Relaxed structures: Pm-3m CsPbBr3(100) on R-3m RbDyO2(0001)

3 cells of CsPbBr3(100) on 10 of RbDyO2(0001), with [010] along [1-100]; the film is strained by +2.1% and −1.8% in the plane and +0.2% along its normal. The learned potential PET-MAD placed the film on the substrate, for up to three pairs of terminations. DFT then relaxed up to 6 Å on each side of the interface, with the rest of the substrate held and the rest of the film rigid, and the same atoms of each slab alone.

The interface (36 Br, 12 Cs, 30 Dy, 60 O, 12 Pb and 30 Rb atoms), relaxed in r2SCAN+rVV10:
180
Lattice="-5.1997 -3.002 0 8.6661 -15.0101 0 0 0 56" pbc="T T F"
Rb 5.07 -15.088 6.967
Rb 3.336 -12.085 6.967
Rb 1.603 -9.083 6.967
Rb -0.13 -6.082 6.967
Rb -1.863 -3.079 6.967
O 6.864 -16.048 8.803
O 5.131 -13.046 8.803
O 3.398 -10.044 8.803
O 1.665 -7.042 8.803
O -0.069 -4.04 8.803
O 3.507 -15.984 8.913
O 1.774 -12.982 8.913
O 0.041 -9.98 8.913
O -1.693 -6.978 8.913
O -3.426 -3.976 8.913
Dy 6.939 -14.003 9.897
Dy 5.206 -11.001 9.897
Dy 3.473 -7.999 9.897
Dy 1.74 -4.997 9.897
Dy 0.006 -1.995 9.897
Dy 5.184 -17.018 10.045
Dy 3.45 -14.016 10.045
Dy 1.717 -11.014 10.045
Dy -0.016 -8.012 10.045
Dy -1.749 -5.01 10.045
O 8.626 -15.031 11.113
O 6.893 -12.029 11.113
O 5.16 -9.027 11.113
O 3.427 -6.024 11.113
O 1.694 -3.022 11.113
O 5.22 -14.995 11.166
O 3.487 -11.993 11.166
O 1.754 -8.991 11.166
O 0.02 -5.989 11.166
O -1.713 -2.987 11.166
Rb 3.466 -16.011 13.212
Rb 1.733 -13.009 13.212
Rb 5.2 -13.009 13.212
Rb 0 -10.007 13.212
Rb 3.466 -10.007 13.212
Rb -1.733 -7.005 13.212
Rb 1.733 -7.005 13.212
Rb -3.466 -4.003 13.212
Rb 0 -4.003 13.212
Rb -1.733 -1.001 13.212
O 3.466 -14.009 15.306
O 6.933 -14.009 15.306
O 1.733 -11.007 15.306
O 5.2 -11.007 15.306
O 0 -8.005 15.306
O 3.466 -8.005 15.306
O -1.733 -5.003 15.306
O 1.733 -5.003 15.306
O -3.466 -2.001 15.306
O 0 -2.001 15.306
Dy 5.2 -15.01 16.45
Dy 3.466 -12.008 16.45
Dy 6.933 -12.008 16.45
Dy 1.733 -9.006 16.45
Dy 5.2 -9.006 16.45
Dy 0 -6.004 16.45
Dy 3.466 -6.004 16.45
Dy -1.733 -3.002 16.45
Dy 1.733 -3.002 16.45
Dy 0 0 16.45
O 3.466 -16.011 17.594
O 1.733 -13.009 17.594
O 5.2 -13.009 17.594
O 0 -10.007 17.594
O 3.466 -10.007 17.594
O -1.733 -7.005 17.594
O 1.733 -7.005 17.594
O -3.466 -4.003 17.594
O 0 -4.003 17.594
O -1.733 -1.001 17.594
Rb 3.466 -14.009 19.688
Rb 6.933 -14.009 19.688
Rb 1.733 -11.007 19.688
Rb 5.2 -11.007 19.688
Rb 0 -8.005 19.688
Rb 3.466 -8.005 19.688
Rb -1.733 -5.003 19.688
Rb 1.733 -5.003 19.688
Rb -3.466 -2.001 19.688
Rb 0 -2.001 19.688
O 5.17 -15.021 21.739
O 3.442 -12.027 21.738
O 1.704 -9.009 21.744
O -1.75 -3.024 21.744
O 1.763 -14.992 21.798
O 0.034 -11.985 21.787
O -1.707 -8.979 21.814
O -3.431 -5.994 21.813
O -0.029 -6.021 21.767
O -5.163 -2.983 21.788
Dy 6.943 -16 22.836
Dy 3.48 -10.002 22.834
Dy 5.209 -13.003 22.86
Dy 1.74 -6.994 22.875
Dy 0.012 -4.002 22.873
Dy 3.453 -16.019 23.001
Dy 1.718 -13.015 22.998
Dy -0.013 -10.014 22.993
Dy -1.749 -7.013 23.027
Dy -3.48 -4.01 22.991
O 6.885 -14.038 23.974
O 5.151 -11.033 23.974
O 3.427 -8.036 23.985
O 1.681 -5.033 24.018
O -0.046 -2.019 23.985
O 5.262 -16.972 24.053
O 3.525 -13.974 24.106
O 1.798 -10.972 24.051
O 0.064 -7.975 24.116
O -1.675 -4.962 24.113
Rb 5.344 -14.978 25.915
Rb 3.561 -11.896 25.906
Rb 1.879 -9.012 25.863
Rb -1.668 -2.877 25.856
Rb 0.109 -5.938 25.984
Br 3.329 -17.454 28.031
Br 0.369 -12.318 28
Pb 1.817 -14.906 28.2
Pb -1.166 -9.82 28.448
Pb -3.938 -5.021 28.455
Br 4.342 -13.464 28.871
Br 1.24 -8.244 29.067
Br -1.38 -3.711 29.086
Br 2.537 -4.482 29.514
Br 1.707 -14.952 31.097
Br 4.264 -7.523 31.177
Br 0.767 -1.478 31.184
Cs 5.65 -15.948 31.342
Cs 2.843 -11.068 31.342
Cs -0.055 -5.977 31.643
Br 8.321 -14.486 34.139
Br 4.277 -13.485 34.139
Pb 6.877 -11.984 34.139
Br 5.433 -9.483 34.139
Br 1.388 -8.482 34.139
Pb 3.988 -6.981 34.139
Br 2.544 -4.479 34.139
Br -1.5 -3.478 34.139
Pb 1.1 -1.978 34.139
Cs 5.721 -15.987 37.087
Br 6.877 -11.984 37.087
Cs 2.833 -10.984 37.087
Br 3.988 -6.981 37.087
Cs -0.056 -5.98 37.087
Br 1.1 -1.978 37.087
Br 8.321 -14.486 40.034
Br 4.277 -13.485 40.034
Pb 6.877 -11.984 40.034
Br 5.433 -9.483 40.034
Br 1.388 -8.482 40.034
Pb 3.988 -6.981 40.034
Br 2.544 -4.479 40.034
Br -1.5 -3.478 40.034
Pb 1.1 -1.978 40.034
Cs 5.721 -15.987 42.981
Br 6.877 -11.984 42.981
Cs 2.833 -10.984 42.981
Br 3.988 -6.981 42.981
Cs -0.056 -5.98 42.981
Br 1.1 -1.978 42.981
Br 8.3 -14.498 45.854
Br 4.273 -13.484 45.864
Br 5.411 -9.494 45.854
Br 1.384 -8.481 45.864
Br 2.523 -4.491 45.854
Br -1.505 -3.478 45.864
Pb 6.876 -11.982 46.049
Pb 3.987 -6.979 46.049
Pb 1.099 -1.975 46.049
Cs 5.724 -15.986 48.3
Cs 2.835 -10.983 48.3
Cs -0.053 -5.979 48.3
Br 6.866 -11.983 48.947
Br 3.977 -6.98 48.947
Br 1.089 -1.977 48.947

The strained slab of Pm-3m CsPbBr3(100) alone (36 Br, 12 Cs and 12 Pb atoms), relaxed in r2SCAN+rVV10:
60
Lattice="-5.1997 -3.002 0 8.6661 -15.0101 0 0 0 34.56" pbc="T T F"
Br 8.342 -14.518 7.023
Pb 6.897 -11.971 6.965
Br 5.411 -9.451 7.032
Pb 3.979 -6.895 7.131
Pb -4.029 -5.027 7.128
Br 4.258 -13.493 7.254
Br 1.29 -8.386 7.436
Br -1.46 -3.604 7.433
Br 2.545 -4.478 8.056
Cs 5.683 -15.956 9.694
Cs 2.841 -11.035 9.701
Br 6.854 -12 9.79
Br 4.162 -7.389 9.883
Br 0.844 -1.614 9.881
Cs -0.045 -5.973 10.106
Br 8.318 -14.484 12.833
Br 4.274 -13.484 12.833
Pb 6.873 -11.983 12.833
Br 5.429 -9.481 12.833
Br 1.385 -8.48 12.833
Pb 3.985 -6.979 12.833
Br 2.54 -4.478 12.833
Br -1.504 -3.477 12.833
Pb 1.096 -1.976 12.833
Cs 5.718 -15.985 15.78
Br 6.873 -11.983 15.78
Cs 2.829 -10.982 15.78
Br 3.985 -6.979 15.78
Cs -0.059 -5.978 15.78
Br 1.096 -1.976 15.78
Br 8.318 -14.484 18.727
Br 4.274 -13.484 18.727
Pb 6.873 -11.983 18.727
Br 5.429 -9.481 18.727
Br 1.385 -8.48 18.727
Pb 3.985 -6.979 18.727
Br 2.54 -4.478 18.727
Br -1.504 -3.477 18.727
Pb 1.096 -1.976 18.727
Cs 5.718 -15.985 21.674
Br 6.873 -11.983 21.674
Cs 2.829 -10.982 21.674
Br 3.985 -6.979 21.674
Cs -0.059 -5.978 21.674
Br 1.096 -1.976 21.674
Br 8.297 -14.496 24.547
Br 5.408 -9.493 24.547
Br 2.519 -4.489 24.547
Br 4.269 -13.482 24.557
Br 1.381 -8.479 24.557
Br -1.508 -3.476 24.557
Pb 6.873 -11.98 24.743
Pb 3.984 -6.977 24.743
Pb 1.095 -1.974 24.743
Cs 5.721 -15.984 26.993
Cs 2.832 -10.981 26.993
Cs -0.057 -5.978 26.993
Br 6.863 -11.982 27.641
Br 3.974 -6.978 27.641
Br 1.085 -1.975 27.641

The interface (36 Br, 12 Cs, 30 Dy, 60 O, 12 Pb and 30 Rb atoms), relaxed in r2SCAN+rVV10:
180
Lattice="-5.1997 -3.002 0 8.6661 -15.0101 0 0 0 57.6" pbc="T T F"
Rb 5.07 -15.088 7.228
Rb 3.336 -12.085 7.228
Rb 1.603 -9.083 7.228
Rb -0.13 -6.082 7.228
Rb -1.863 -3.079 7.228
O 6.864 -16.048 9.063
O 5.131 -13.046 9.063
O 3.398 -10.044 9.063
O 1.665 -7.042 9.063
O -0.069 -4.04 9.063
O 3.507 -15.984 9.174
O 1.774 -12.982 9.174
O 0.041 -9.98 9.174
O -1.693 -6.978 9.174
O -3.426 -3.976 9.174
Dy 6.939 -14.003 10.158
Dy 5.206 -11.001 10.158
Dy 3.473 -7.999 10.158
Dy 1.74 -4.997 10.158
Dy 0.006 -1.995 10.158
Dy 5.184 -17.018 10.305
Dy 3.45 -14.016 10.305
Dy 1.717 -11.014 10.305
Dy -0.016 -8.012 10.305
Dy -1.749 -5.01 10.305
O 5.22 -14.995 11.426
O 8.626 -15.031 11.374
O 3.487 -11.993 11.426
O 6.893 -12.029 11.374
O 1.754 -8.991 11.426
O 5.16 -9.027 11.374
O 0.02 -5.989 11.426
O 3.427 -6.024 11.374
O -1.713 -2.987 11.426
O 1.694 -3.022 11.374
Rb 3.466 -16.011 13.472
Rb 1.733 -13.009 13.472
Rb 5.2 -13.009 13.472
Rb 0 -10.007 13.472
Rb 3.466 -10.007 13.472
Rb -1.733 -7.005 13.472
Rb 1.733 -7.005 13.472
Rb -3.466 -4.003 13.472
Rb 0 -4.003 13.472
Rb -1.733 -1.001 13.472
O 3.466 -14.009 15.566
O 6.933 -14.009 15.566
O 1.733 -11.007 15.566
O 5.2 -11.007 15.566
O 0 -8.005 15.566
O 3.466 -8.005 15.566
O -1.733 -5.003 15.566
O 1.733 -5.003 15.566
O -3.466 -2.001 15.566
O 0 -2.001 15.566
Dy 5.2 -15.01 16.71
Dy 3.466 -12.008 16.71
Dy 6.933 -12.008 16.71
Dy 1.733 -9.006 16.71
Dy 5.2 -9.006 16.71
Dy 0 -6.004 16.71
Dy 3.466 -6.004 16.71
Dy -1.733 -3.002 16.71
Dy 1.733 -3.002 16.71
Dy 0 0 16.71
O 3.466 -16.011 17.855
O 1.733 -13.009 17.855
O 5.2 -13.009 17.855
O 0 -10.007 17.855
O 3.466 -10.007 17.855
O -1.733 -7.005 17.855
O 1.733 -7.005 17.855
O -3.466 -4.003 17.855
O 0 -4.003 17.855
O -1.733 -1.001 17.855
Rb 3.466 -14.009 19.948
Rb 6.933 -14.009 19.948
Rb 1.733 -11.007 19.948
Rb 5.2 -11.007 19.948
Rb 0 -8.005 19.948
Rb 3.466 -8.005 19.948
Rb -1.733 -5.003 19.948
Rb 1.733 -5.003 19.948
Rb -3.466 -2.001 19.948
Rb 0 -2.001 19.948
O 5.168 -15.026 22.016
O 3.437 -12.027 22.016
O 1.705 -9.025 22.011
O -0.03 -6.021 22.011
O -1.764 -3.017 22.011
O 3.499 -17.991 22.071
O 1.766 -14.991 22.074
O 0.035 -11.99 22.071
O -1.697 -8.988 22.068
O -3.433 -5.981 22.068
Dy 5.207 -13.005 23.126
Dy 3.475 -10.001 23.121
Dy 1.742 -7 23.119
Dy 0.008 -3.997 23.119
Dy -1.725 -0.996 23.121
Dy 3.449 -16.02 23.27
Dy 1.717 -13.019 23.27
Dy -0.017 -10.015 23.267
Dy -1.749 -7.014 23.265
Dy -3.483 -4.012 23.268
O 1.684 -5.032 24.245
O 6.881 -14.04 24.262
O 5.147 -11.037 24.262
O 3.413 -8.036 24.261
O -0.053 -2.032 24.261
O 3.529 -13.973 24.375
O 1.799 -10.968 24.37
O 0.067 -7.972 24.364
O -1.671 -4.962 24.364
O -3.4 -1.964 24.369
Rb 5.313 -14.961 26.175
Rb 3.566 -11.933 26.175
Rb 1.845 -8.951 26.175
Rb 0.114 -5.937 26.157
Rb -1.629 -2.933 26.177
Br 5.93 -16.181 29.608
Br 2.773 -10.806 29.605
Br 0.062 -5.924 29.665
Cs 1.929 -14.839 30.391
Cs -0.998 -9.865 30.418
Cs -3.895 -4.88 30.416
Pb 5.901 -15.93 32.583
Br 4.512 -13.37 32.617
Pb 2.985 -10.893 32.585
Pb 0.119 -5.897 32.616
Br 3.286 -17.39 32.793
Br 0.405 -12.408 32.801
Br 1.599 -8.376 32.836
Br -2.479 -7.394 32.809
Br -1.295 -3.383 32.861
Br 5.889 -15.912 35.589
Cs 1.845 -14.911 35.589
Br 3 -10.908 35.589
Cs -1.044 -9.908 35.589
Br 0.111 -5.905 35.589
Cs -3.933 -4.904 35.589
Br 3.289 -17.413 38.536
Pb 5.889 -15.912 38.536
Br 4.444 -13.41 38.536
Br 0.4 -12.409 38.536
Pb 3 -10.908 38.536
Br 1.556 -8.407 38.536
Br -2.489 -7.406 38.536
Pb 0.111 -5.905 38.536
Br -1.333 -3.403 38.536
Br 5.889 -15.912 41.483
Cs 1.845 -14.911 41.483
Br 3 -10.908 41.483
Cs -1.044 -9.908 41.483
Br 0.111 -5.905 41.483
Cs -3.933 -4.904 41.483
Br 3.289 -17.413 44.43
Pb 5.889 -15.912 44.43
Br 4.444 -13.41 44.43
Br 0.4 -12.409 44.43
Pb 3 -10.908 44.43
Br 1.556 -8.407 44.43
Br -2.489 -7.406 44.43
Pb 0.111 -5.905 44.43
Br -1.333 -3.403 44.43
Br 5.885 -15.916 47.424
Cs 1.849 -14.913 47.409
Br 2.996 -10.913 47.424
Cs -1.04 -9.91 47.409
Br 0.107 -5.909 47.424
Cs -3.928 -4.907 47.409
Br 3.279 -17.414 49.922
Br 4.444 -13.413 49.852
Br 0.391 -12.411 49.922
Br 1.555 -8.41 49.852
Br -2.498 -7.407 49.922
Br -1.334 -3.406 49.852
Pb 5.895 -15.911 50.255
Pb 3.006 -10.908 50.255
Pb 0.117 -5.904 50.255

The strained slab of Pm-3m CsPbBr3(100) alone (36 Br, 12 Cs and 12 Pb atoms), relaxed in r2SCAN+rVV10:
60
Lattice="-5.1997 -3.002 0 8.6661 -15.0101 0 0 0 34.56" pbc="T T F"
Br 5.892 -16.07 6.987
Br 2.859 -10.873 6.984
Br 0.03 -5.902 6.988
Cs 1.919 -14.861 7.643
Cs -0.981 -9.87 7.654
Cs -3.887 -4.874 7.656
Pb 5.897 -15.923 9.888
Br 4.501 -13.377 9.928
Pb 2.99 -10.901 9.888
Pb 0.108 -5.898 9.89
Br 3.286 -17.393 10.041
Br 0.407 -12.416 10.043
Br -2.484 -7.404 10.041
Br 1.59 -8.381 10.085
Br -1.307 -3.39 10.145
Br 5.886 -15.914 12.933
Cs 1.842 -14.913 12.933
Br 2.998 -10.911 12.933
Cs -1.047 -9.91 12.933
Br 0.109 -5.907 12.933
Cs -3.935 -4.907 12.933
Br 3.286 -17.415 15.88
Pb 5.886 -15.914 15.88
Br 4.442 -13.412 15.88
Br 0.398 -12.412 15.88
Pb 2.998 -10.911 15.88
Br 1.553 -8.409 15.88
Br -2.491 -7.408 15.88
Pb 0.109 -5.907 15.88
Br -1.336 -3.406 15.88
Br 5.886 -15.914 18.828
Cs 1.842 -14.913 18.828
Br 2.998 -10.911 18.828
Cs -1.047 -9.91 18.828
Br 0.109 -5.907 18.828
Cs -3.935 -4.907 18.828
Br 3.286 -17.415 21.775
Pb 5.886 -15.914 21.775
Br 4.442 -13.412 21.775
Br 0.398 -12.412 21.775
Pb 2.998 -10.911 21.775
Br 1.553 -8.409 21.775
Br -2.491 -7.408 21.775
Pb 0.109 -5.907 21.775
Br -1.336 -3.406 21.775
Br 5.882 -15.918 24.768
Cs 1.847 -14.916 24.754
Br 2.993 -10.915 24.768
Cs -1.042 -9.912 24.754
Br 0.105 -5.912 24.768
Cs -3.931 -4.909 24.754
Br 4.441 -13.415 27.196
Br 1.552 -8.412 27.196
Br -1.336 -3.409 27.196
Br 3.277 -17.417 27.266
Br 0.388 -12.413 27.266
Br -2.501 -7.41 27.266
Pb 5.892 -15.913 27.599
Pb 3.003 -10.91 27.599
Pb 0.115 -5.906 27.599
